Relaxed structures: P4/mcc NbTe4(100) on Pm-3m AuZn(100)

2 cells of NbTe4(100) on 9 of AuZn(100), with [01-1] along [010]; the film is strained by +1.7% and −3.4% in the plane and +0.3% along its normal. The learned potential PET-MAD placed the film on the substrate, for up to three pairs of terminations. DFT then relaxed up to 6 Å on each side of the interface, with the rest of the substrate held and the rest of the film rigid, and the same atoms of each slab alone.

The interface (36 Au, 8 Nb, 32 Te and 36 Zn atoms), relaxed in r2SCAN+rVV10:
112
Lattice="9.4196 0 0 0 9.4196 0 0 0 38.4" pbc="T T F"
Au 3.136 3.137 7.375
Au 6.275 3.137 7.375
Au 9.415 3.137 7.375
Au 3.136 6.277 7.375
Au 6.275 6.277 7.375
Au 9.415 6.277 7.375
Au 3.136 9.417 7.375
Au 6.275 9.417 7.375
Au 9.415 9.417 7.375
Zn 1.567 1.57 8.788
Zn 4.707 1.57 8.788
Zn 7.847 1.57 8.788
Zn 1.567 4.71 8.788
Zn 4.707 4.71 8.788
Zn 7.847 4.71 8.788
Zn 1.567 7.85 8.788
Zn 4.707 7.85 8.788
Zn 7.847 7.85 8.788
Au 0.002 0.003 10.444
Au 3.142 0.003 10.444
Au 6.282 0.003 10.444
Au 0.002 3.143 10.444
Au 3.142 3.143 10.444
Au 6.282 3.143 10.444
Au 0.002 6.283 10.444
Au 3.142 6.283 10.444
Au 6.282 6.283 10.444
Zn 1.57 1.573 11.988
Zn 4.71 1.573 11.988
Zn 7.85 1.573 11.988
Zn 1.57 4.713 11.988
Zn 4.71 4.713 11.988
Zn 7.85 4.713 11.988
Zn 1.57 7.852 11.988
Zn 4.71 7.852 11.988
Zn 7.85 7.852 11.988
Au 6.283 0.001 13.526
Au 0.066 3.105 13.537
Au 3.146 3.149 13.52
Au 6.196 3.156 13.537
Au 3.085 6.329 13.542
Au 6.37 6.272 13.541
Au 9.411 6.281 13.515
Au 0.006 0.046 13.603
Au 3.128 9.358 13.611
Zn 1.678 1.575 15.149
Zn 4.625 1.554 15.098
Zn 7.798 1.724 15.064
Zn 7.905 4.565 15.058
Zn 1.567 4.724 15.072
Zn 4.67 4.869 15.05
Zn 4.793 7.705 15.086
Zn 7.928 7.849 15.125
Zn 1.444 7.834 15.163
Au 6.29 0.026 16.537
Au 6.069 3.233 16.627
Au 9.307 0.269 16.682
Au 3.182 3.302 16.665
Au 9.38 6.096 16.72
Au 6.499 6.164 16.678
Au 3.244 9.145 16.687
Au 0.177 3.14 16.815
Au 2.984 6.294 16.802
Zn 1.788 1.378 18.044
Zn 4.582 1.454 17.982
Zn 7.973 7.971 17.991
Zn 7.694 1.765 18.076
Zn 4.881 7.679 18.063
Zn 1.337 8.022 18.067
Zn 7.822 4.457 18.245
Zn 4.721 4.932 18.218
Zn 1.617 4.704 18.322
Te 5.791 1.847 20.237
Te 2.178 2.851 20.244
Te 6.674 7.717 20.22
Te 0.898 6.48 20.258
Te 8.922 0.408 21.537
Te 8.283 4.439 21.5
Te 4.291 5.069 21.45
Te 3.511 9.085 21.563
Nb 6.181 0.098 22.491
Nb 3.976 2.346 22.482
Nb 1.698 4.528 22.484
Nb 8.374 7.239 22.476
Te 1.218 1.938 23.446
Te 6.657 2.791 23.419
Te 5.784 6.77 23.422
Te 1.758 7.336 23.358
Te 9.182 5.316 24.55
Te 4.391 0.544 24.681
Te 3.427 4.174 24.672
Te 8.017 8.966 24.678
Te 5.798 1.928 26.86
Te 1.985 2.825 26.856
Te 1.088 6.638 26.86
Te 6.695 7.534 26.856
Te 8.978 0.393 28.127
Te 8.23 4.354 28.128
Te 4.268 5.103 28.127
Te 3.52 9.064 28.128
Nb 6.249 0.018 28.988
Nb 3.895 2.374 28.989
Nb 1.54 4.728 28.988
Nb 8.605 7.084 28.989
Te 1.233 2.065 30.116
Te 6.554 2.68 30.123
Te 5.943 6.775 30.116
Te 1.844 7.389 30.123
Te 4.641 0.764 31.226
Te 3.15 3.983 31.223
Te 9.351 5.473 31.226
Te 7.86 8.693 31.223

The strained slab of P4/mcc NbTe4(100) alone (8 Nb and 32 Te atoms), relaxed in r2SCAN+rVV10:
40
Lattice="9.4196 0 0 0 9.4196 0 0 0 24" pbc="T T F"
Te 5.525 1.629 6.47
Te 2.345 3.159 6.471
Te 0.816 6.339 6.47
Te 7.054 7.868 6.472
Te 8.979 0.374 7.659
Te 8.311 4.417 7.659
Te 4.27 5.085 7.659
Te 3.601 9.126 7.659
Nb 6.29 0.04 8.724
Nb 3.935 2.395 8.723
Nb 1.581 4.749 8.724
Nb 8.645 7.105 8.724
Te 1.209 2.024 9.637
Te 6.661 2.765 9.636
Te 5.919 6.734 9.636
Te 1.951 7.475 9.636
Te 4.432 0.537 10.891
Te 3.438 4.252 10.89
Te 9.142 5.247 10.891
Te 8.147 8.962 10.89
Te 5.84 1.949 13.045
Te 2.027 2.846 13.04
Te 1.13 6.659 13.045
Te 6.736 7.555 13.04
Te 9.02 0.414 14.311
Te 8.271 4.375 14.312
Te 4.31 5.123 14.311
Te 3.562 9.085 14.312
Nb 6.291 0.039 15.172
Nb 3.937 2.395 15.173
Nb 1.581 4.749 15.172
Nb 8.646 7.105 15.173
Te 1.275 2.086 16.301
Te 6.595 2.7 16.307
Te 5.985 6.796 16.301
Te 1.885 7.41 16.307
Te 4.682 0.785 17.41
Te 3.192 4.004 17.408
Te 9.392 5.495 17.41
Te 7.901 8.714 17.408

The interface (36 Au, 8 Nb, 32 Te and 36 Zn atoms), relaxed in r2SCAN+rVV10:
112
Lattice="9.4196 0 0 0 9.4196 0 0 0 38.4" pbc="T T F"
Zn 1.566 1.569 7.349
Zn 4.706 1.569 7.349
Zn 7.846 1.569 7.349
Zn 1.566 4.709 7.349
Zn 4.706 4.709 7.349
Zn 7.846 4.709 7.349
Zn 1.566 7.849 7.349
Zn 4.706 7.849 7.349
Zn 7.846 7.849 7.349
Au 3.137 3.138 8.722
Au 6.277 3.138 8.722
Au 9.417 3.138 8.722
Au 3.137 6.277 8.722
Au 6.277 6.277 8.722
Au 9.417 6.277 8.722
Au 3.137 9.417 8.722
Au 6.277 9.417 8.722
Au 9.417 9.417 8.722
Zn 1.568 1.57 10.336
Zn 4.708 1.57 10.336
Zn 7.848 1.57 10.336
Zn 1.568 4.709 10.336
Zn 4.708 4.709 10.336
Zn 7.848 4.709 10.336
Zn 1.568 7.849 10.336
Zn 4.708 7.849 10.336
Zn 7.848 7.849 10.336
Au 3.138 3.137 11.871
Au 6.278 3.137 11.871
Au 9.418 3.137 11.871
Au 3.138 6.277 11.871
Au 6.278 6.277 11.871
Au 9.418 6.277 11.871
Au 3.138 9.417 11.871
Au 6.278 9.417 11.871
Au 9.418 9.417 11.871
Zn 1.551 4.733 13.411
Zn 7.83 4.691 13.417
Zn 1.519 7.797 13.412
Zn 7.873 7.832 13.409
Zn 1.543 1.607 13.482
Zn 4.713 1.575 13.514
Zn 7.864 1.597 13.47
Zn 4.739 4.725 13.47
Zn 4.745 7.819 13.478
Au 3.049 9.322 14.885
Au 9.405 3.247 15.014
Au 3.087 3.273 15.003
Au 9.378 6.24 15.004
Au 3.097 6.267 15.022
Au 6.387 6.271 15.014
Au 6.405 9.364 15.001
Au 9.408 9.374 15.018
Au 6.319 3.177 15.059
Zn 4.607 1.468 16.368
Zn 1.594 1.547 16.451
Zn 4.687 7.87 16.459
Zn 7.908 1.597 16.597
Zn 4.751 4.772 16.601
Zn 1.555 4.864 16.738
Zn 1.486 7.764 16.675
Zn 8 7.842 16.74
Zn 7.868 4.738 16.836
Au 6.087 2.941 17.916
Au 3.153 0.017 18.041
Au 3.123 2.98 17.965
Au 6.111 9.406 17.974
Au 0.114 0.202 18.088
Au 0.159 3.141 18.077
Au 3.339 6.383 18.09
Au 6.282 6.448 18.092
Au 9.385 6.249 18.381
Te 7.761 0.066 20.247
Te 3.228 4.6 20.249
Te 1.832 8.087 20.212
Te 6.815 3.652 20.377
Te 4.534 1.372 21.523
Te 0.519 2.131 21.5
Te 9.295 6.134 21.514
Te 5.293 6.776 21.497
Nb 7.198 1.81 22.517
Nb 4.972 4.036 22.516
Nb 2.691 6.237 22.488
Nb 9.399 8.949 22.488
Te 2.792 9.049 23.295
Te 2.205 3.627 23.425
Te 6.789 8.462 23.424
Te 7.653 4.49 23.487
Te 0.748 7.005 24.553
Te 9.04 1.252 24.689
Te 5.377 2.214 24.694
Te 4.415 5.878 24.688
Te 6.785 3.622 26.845
Te 2.973 4.518 26.841
Te 2.076 8.331 26.845
Te 7.682 9.228 26.841
Te 4.508 1.338 28.113
Te 0.546 2.086 28.111
Te 9.217 6.048 28.113
Te 5.256 6.796 28.111
Nb 7.237 1.712 28.973
Nb 4.883 4.068 28.974
Nb 2.527 6.421 28.973
Nb 0.173 8.778 28.974
Te 2.221 3.759 30.101
Te 7.541 4.373 30.108
Te 6.931 8.469 30.101
Te 2.831 9.083 30.108
Te 8.847 0.967 31.208
Te 5.628 2.457 31.21
Te 4.138 5.677 31.208
Te 0.918 7.167 31.21
